Relaxed structures: Fd-3m ScNi2(100) on Pm-3m MgPd(100)

2 cells of ScNi2(100) on 5 of MgPd(100), with [010] along [012]; the film is strained by +2.8% and +2.8% in the plane and −2.8% along its normal. The learned potential PET-MAD placed the film on the substrate, for up to three pairs of terminations. DFT then relaxed up to 6 Å on each side of the interface, with the rest of the substrate held and the rest of the film rigid, and the same atoms of each slab alone.

The interface (20 Mg, 28 Ni, 20 Pd and 14 Sc atoms), relaxed in r2SCAN+rVV10:
82
Lattice="3.1422 6.2844 0 -6.2844 3.1422 0 0 0 35.84" pbc="T T F"
Mg -0.002 0.003 6.53
Mg -3.144 3.145 6.53
Mg -0.002 3.145 6.53
Mg -3.144 6.287 6.53
Mg -0.002 6.287 6.53
Pd -1.57 1.573 7.994
Pd -4.712 4.715 7.994
Pd -1.57 4.715 7.994
Pd 1.572 4.715 7.994
Pd -1.57 7.857 7.994
Mg -6.283 3.143 9.606
Mg -3.14 3.143 9.606
Mg 0.002 3.143 9.606
Mg -3.14 6.285 9.606
Mg 0.002 6.285 9.606
Pd -1.57 1.571 11.162
Pd -4.712 4.714 11.162
Pd -1.57 4.714 11.162
Pd 1.572 4.714 11.162
Pd -1.57 7.856 11.162
Mg -6.248 3.131 12.745
Mg -0.028 3.148 12.744
Mg -3.134 6.295 12.744
Mg 0.001 6.273 12.743
Mg -3.146 3.146 12.781
Pd -1.585 1.535 14.287
Pd 1.564 4.716 14.256
Pd -4.705 4.761 14.3
Pd -1.606 4.791 14.353
Pd -1.51 7.75 14.37
Mg -6.199 3.126 15.736
Mg -0.111 3.188 15.786
Mg -3.148 3.106 15.911
Mg -3.293 6.321 15.977
Mg 0.257 6.188 16.094
Pd -4.868 4.758 17.335
Pd -1.519 7.438 17.386
Pd -1.424 1.934 17.683
Pd -1.787 4.675 17.725
Pd 2.654 5.745 18.166
Sc 0.762 4.053 18.669
Sc -3.83 2.869 18.965
Ni -3.512 5.499 19.563
Ni 0.302 1.469 19.678
Ni -1.225 6.244 19.689
Ni 1.137 6.995 19.774
Sc -1.471 3.458 20.517
Sc -3.151 8.087 20.578
Ni 1.172 3.086 21.26
Ni -4.323 3.923 21.308
Ni 0.331 5.43 21.31
Ni -0.422 7.796 21.342
Sc -0.807 1.086 22.145
Sc -2.364 5.768 22.142
Ni -2.768 3.091 22.96
Ni -0.401 3.839 22.968
Ni 1.934 4.64 22.968
Ni -1.985 8.606 22.969
Sc -4.738 5.055 23.813
Sc -0.027 6.617 23.803
Ni -1.201 2.301 24.62
Ni -1.986 4.658 24.619
Ni 2.727 6.229 24.619
Ni -2.772 7.014 24.62
Sc -3.948 2.696 25.459
Sc 0.765 4.267 25.459
Ni 0.361 1.512 26.277
Ni -3.544 5.448 26.281
Ni -1.21 6.225 26.277
Ni 1.17 7.019 26.281
Sc -1.59 3.481 27.102
Sc -3.161 8.194 27.102
Ni 1.158 3.087 27.885
Ni -4.34 3.872 27.884
Ni 0.373 5.443 27.884
Ni -0.413 7.8 27.885
Sc -0.801 1.126 28.824
Sc -2.372 5.84 28.824
Ni -2.694 3.111 29.379
Ni -0.478 3.851 29.385
Ni 2.02 4.682 29.379
Ni -2.05 8.564 29.385

The strained slab of Fd-3m ScNi2(100) alone (28 Ni and 14 Sc atoms), relaxed in r2SCAN+rVV10:
42
Lattice="3.1422 6.2844 0 -6.2844 3.1422 0 0 0 24" pbc="T T F"
Sc -3.83 2.342 6.791
Sc 0.681 4.504 6.795
Ni 0.28 1.48 7.585
Ni -3.465 5.464 7.585
Ni -1.242 6.172 7.569
Ni 1.222 6.994 7.569
Sc -3.156 8.168 8.449
Sc -1.586 3.454 8.453
Ni 1.162 3.071 9.102
Ni -4.331 3.832 9.078
Ni 0.381 5.41 9.179
Ni -0.407 7.773 9.18
Sc -0.8 1.1 10.023
Sc -2.372 5.814 10.023
Ni -2.775 3.074 10.834
Ni -0.398 3.84 10.839
Ni 1.947 4.622 10.837
Ni -1.977 8.576 10.834
Sc -4.728 5.028 11.662
Sc -0.015 6.6 11.682
Ni -1.194 2.279 12.487
Ni -1.98 4.636 12.485
Ni 2.733 6.207 12.485
Ni -2.765 6.992 12.487
Sc -3.942 2.674 13.325
Sc 0.771 4.245 13.325
Ni 0.367 1.49 14.143
Ni -3.537 5.426 14.147
Ni -1.204 6.203 14.143
Ni 1.176 6.997 14.147
Sc -1.584 3.459 14.968
Sc -3.155 8.172 14.968
Ni 1.164 3.065 15.751
Ni -4.334 3.85 15.751
Ni 0.379 5.421 15.751
Ni -0.407 7.778 15.751
Sc -0.794 1.104 16.69
Sc -2.365 5.818 16.69
Ni -2.687 3.089 17.245
Ni 2.026 4.66 17.245
Ni -0.472 3.829 17.251
Ni -2.043 8.542 17.251

The interface (20 Mg, 28 Ni, 20 Pd and 14 Sc atoms), relaxed in r2SCAN+rVV10:
82
Lattice="3.1422 6.2844 0 -6.2844 3.1422 0 0 0 36" pbc="T T F"
Mg -0.002 0.003 6.54
Mg -3.144 3.145 6.54
Mg -0.002 3.145 6.54
Mg -3.144 6.287 6.54
Mg -0.002 6.287 6.54
Pd -1.57 1.573 8.004
Pd -4.712 4.715 8.004
Pd -1.57 4.715 8.004
Pd 1.572 4.715 8.004
Pd -1.57 7.857 8.004
Mg -6.283 3.143 9.616
Mg -3.14 3.143 9.616
Mg 0.002 3.143 9.616
Mg -3.14 6.285 9.616
Mg 0.002 6.285 9.616
Pd -1.57 1.571 11.172
Pd -4.712 4.714 11.172
Pd -1.57 4.714 11.172
Pd 1.572 4.714 11.172
Pd -1.57 7.856 11.172
Mg -3.136 3.163 12.748
Mg -3.138 9.402 12.748
Mg 0.009 3.14 12.76
Mg -3.142 6.283 12.786
Mg -0.01 6.274 12.752
Pd -1.569 1.553 14.225
Pd -4.702 4.704 14.325
Pd -1.568 7.856 14.312
Pd -1.519 4.719 14.363
Pd 1.512 4.701 14.359
Mg -3.056 3.099 15.812
Mg 3.094 6.299 15.82
Mg -3.141 6.292 15.931
Mg -0.063 2.948 15.997
Mg 0.018 6.434 16
Pd 1.376 4.604 17.343
Pd -1.7 8.107 17.427
Pd -4.38 4.468 17.506
Pd -1.523 4.778 17.45
Pd -0.784 0.57 18.342
Ni -2.304 2.547 18.351
Ni -3.172 6.447 18.681
Sc 0.532 2.745 19.114
Sc -0.544 6.605 19.164
Ni -3.632 3.491 19.977
Ni -1.345 4.202 20.022
Ni 1.371 4.97 20.013
Ni -2.597 8.612 19.977
Sc -1.538 1.442 20.857
Sc -3.148 6.064 20.964
Ni -5.181 4.117 21.634
Ni 0.366 3.414 21.673
Ni -0.328 5.723 21.674
Ni -1.073 8.126 21.664
Sc -2.35 3.737 22.503
Sc 2.392 5.35 22.475
Ni -0.387 1.819 23.324
Ni -4.338 5.718 23.329
Ni -1.924 6.53 23.319
Ni 0.416 7.29 23.343
Sc -4.697 2.985 24.154
Sc 0.016 4.556 24.154
Ni -1.952 2.605 24.969
Ni -2.731 4.938 24.966
Ni 1.983 6.509 24.966
Ni -3.524 7.318 24.969
Sc 0.757 2.186 25.801
Sc -0.814 6.899 25.801
Ni -3.508 3.383 26.662
Ni -1.149 4.171 26.653
Ni 1.206 4.954 26.662
Ni -2.72 8.884 26.653
Sc -1.648 1.383 27.385
Sc -3.219 6.096 27.385
Ni 0.425 3.343 28.271
Ni -5.095 4.201 28.274
Ni -0.381 5.772 28.274
Ni -1.146 8.056 28.271
Sc -2.376 3.76 29.08
Sc 2.337 5.331 29.08
Ni -0.736 1.686 29.532
Ni -2.307 6.399 29.532

The strained slab of Fd-3m ScNi2(100) alone (28 Ni and 14 Sc atoms), relaxed in r2SCAN+rVV10:
42
Lattice="3.1422 6.2844 0 -6.2844 3.1422 0 0 0 24" pbc="T T F"
Ni -1.83 2.241 6.608
Ni -3.401 6.955 6.608
Sc 0.822 2.134 7.068
Sc -0.748 6.843 7.066
Ni -3.481 3.353 7.88
Ni -1.187 4.117 7.889
Ni 1.232 4.925 7.88
Ni -2.757 8.83 7.889
Sc -1.51 1.274 8.756
Sc -3.08 5.988 8.757
Ni 0.411 3.377 9.498
Ni -5.081 4.14 9.487
Ni -0.368 5.711 9.487
Ni -1.16 8.09 9.498
Sc -2.309 3.667 10.358
Sc 2.405 5.239 10.358
Ni -0.356 1.778 11.173
Ni -4.313 5.698 11.184
Ni -1.927 6.491 11.173
Ni 0.4 7.269 11.184
Sc -4.69 2.959 12.003
Sc 0.023 4.53 12.003
Ni -1.945 2.578 12.818
Ni -2.723 4.912 12.816
Ni 1.99 6.483 12.816
Ni -3.516 7.292 12.818
Sc 0.764 2.159 13.651
Sc -0.807 6.873 13.651
Ni -3.5 3.357 14.511
Ni -1.141 4.144 14.503
Ni 1.213 4.928 14.511
Ni -2.712 8.858 14.503
Sc -1.64 1.356 15.234
Sc -3.212 6.069 15.234
Ni 0.432 3.316 16.12
Ni -5.087 4.175 16.123
Ni -0.374 5.746 16.123
Ni -1.139 8.03 16.12
Sc -2.368 3.734 16.93
Sc 2.345 5.305 16.93
Ni -0.728 1.659 17.382
Ni -2.299 6.372 17.382

The interface (20 Mg, 28 Ni, 20 Pd and 14 Sc atoms), relaxed in r2SCAN+rVV10:
82
Lattice="3.1422 6.2844 0 -6.2844 3.1422 0 0 0 38.4" pbc="T T F"
Mg -0.002 0.003 7.691
Mg -3.144 3.145 7.691
Mg -0.002 3.145 7.691
Mg -3.144 6.287 7.691
Mg -0.002 6.287 7.691
Pd -1.57 1.573 9.155
Pd -4.712 4.715 9.155
Pd -1.57 4.715 9.155
Pd 1.572 4.715 9.155
Pd -1.57 7.857 9.155
Mg -6.283 3.143 10.767
Mg -3.14 3.143 10.767
Mg 0.002 3.143 10.767
Mg -3.14 6.285 10.767
Mg 0.002 6.285 10.767
Pd -1.57 1.571 12.322
Pd -4.712 4.714 12.322
Pd -1.57 4.714 12.322
Pd 1.572 4.714 12.322
Pd -1.57 7.856 12.322
Mg -0.022 0.017 13.909
Mg -3.167 3.138 13.893
Mg 0.001 3.143 13.933
Mg -3.116 6.288 13.892
Mg 0.026 6.267 13.909
Pd -1.621 4.639 15.442
Pd -4.661 4.79 15.444
Pd -1.57 7.853 15.393
Pd -1.593 1.633 15.488
Pd 1.598 4.647 15.491
Mg -6.194 3.3 16.899
Mg -0.088 6.123 16.9
Mg -3.129 3.247 17.155
Mg -3.152 6.17 17.172
Mg 0.001 3.141 17.564
Pd -1.568 7.856 18.208
Pd -1.859 1.36 18.4
Pd 1.862 4.921 18.404
Pd -5.528 4 19.454
Pd -0.76 5.418 19.454
Ni -1.174 2.836 20.235
Ni 1.181 3.429 20.231
Ni -3.471 2.03 20.3
Ni -2.804 7.364 20.295
Sc -3.14 4.699 20.722
Sc 1.575 6.275 20.809
Ni -5.124 2.729 21.84
Ni -1.155 6.674 21.845
Ni 0.363 1.947 21.858
Ni -0.353 4.317 21.858
Sc -2.342 2.373 22.605
Sc -3.934 7.031 22.601
Ni -4.322 4.302 23.442
Ni -1.953 5.098 23.444
Ni -0.393 0.37 23.479
Ni 0.401 5.891 23.48
Sc 0.005 3.131 24.274
Sc -1.568 7.844 24.257
Ni -1.956 1.164 25.122
Ni -2.749 3.53 25.107
Ni 1.965 5.096 25.122
Ni -3.528 5.872 25.106
Sc -5.494 3.916 25.927
Sc -0.781 5.487 25.927
Ni -3.536 1.949 26.765
Ni -1.166 2.739 26.763
Ni 1.177 3.521 26.765
Ni -2.737 7.452 26.763
Sc -3.136 4.703 27.563
Sc 1.577 6.274 27.563
Ni 0.394 1.961 28.461
Ni -5.099 2.729 28.459
Ni -0.386 4.3 28.459
Ni -1.177 6.674 28.461
Sc -2.351 2.346 29.149
Sc -3.922 7.059 29.149
Ni -0.449 0.36 30.024
Ni -4.26 4.328 30.023
Ni -2.021 5.074 30.024
Ni 0.454 5.899 30.023
Sc 0.007 3.129 30.792
Sc -1.564 7.843 30.792

The strained slab of Fd-3m ScNi2(100) alone (28 Ni and 14 Sc atoms), relaxed in r2SCAN+rVV10:
42
Lattice="3.1422 6.2844 0 -6.2844 3.1422 0 0 0 24" pbc="T T F"
Ni -3.475 1.968 6.763
Ni -1.222 2.719 6.763
Ni 1.238 3.539 6.763
Ni -2.793 7.432 6.763
Sc -3.136 4.7 7.309
Sc 1.577 6.271 7.309
Ni 0.4 1.953 8.268
Ni -5.098 2.734 8.267
Ni -0.385 4.305 8.267
Ni -1.171 6.666 8.268
Sc -2.349 2.344 9.023
Sc -3.92 7.057 9.023
Ni -0.377 0.382 9.886
Ni -4.322 4.304 9.886
Ni -1.948 5.096 9.886
Ni 0.391 5.875 9.886
Sc 0.008 3.13 10.716
Sc -1.563 7.843 10.716
Ni -1.954 1.158 11.543
Ni -2.745 3.529 11.544
Ni 1.969 5.1 11.544
Ni -3.525 5.871 11.543
Sc -5.492 3.915 12.357
Sc -0.778 5.487 12.357
Ni -3.534 1.948 13.196
Ni -1.164 2.738 13.193
Ni 1.179 3.52 13.196
Ni -2.735 7.452 13.193
Sc -3.133 4.702 13.994
Sc 1.58 6.274 13.994
Ni 0.396 1.96 14.892
Ni -5.096 2.728 14.89
Ni -0.383 4.299 14.89
Ni -1.175 6.673 14.892
Sc -2.348 2.345 15.579
Sc -3.919 7.058 15.579
Ni -0.447 0.359 16.454
Ni -4.257 4.327 16.453
Ni -2.018 5.073 16.454
Ni 0.456 5.898 16.453
Sc 0.009 3.128 17.222
Sc -1.562 7.842 17.222
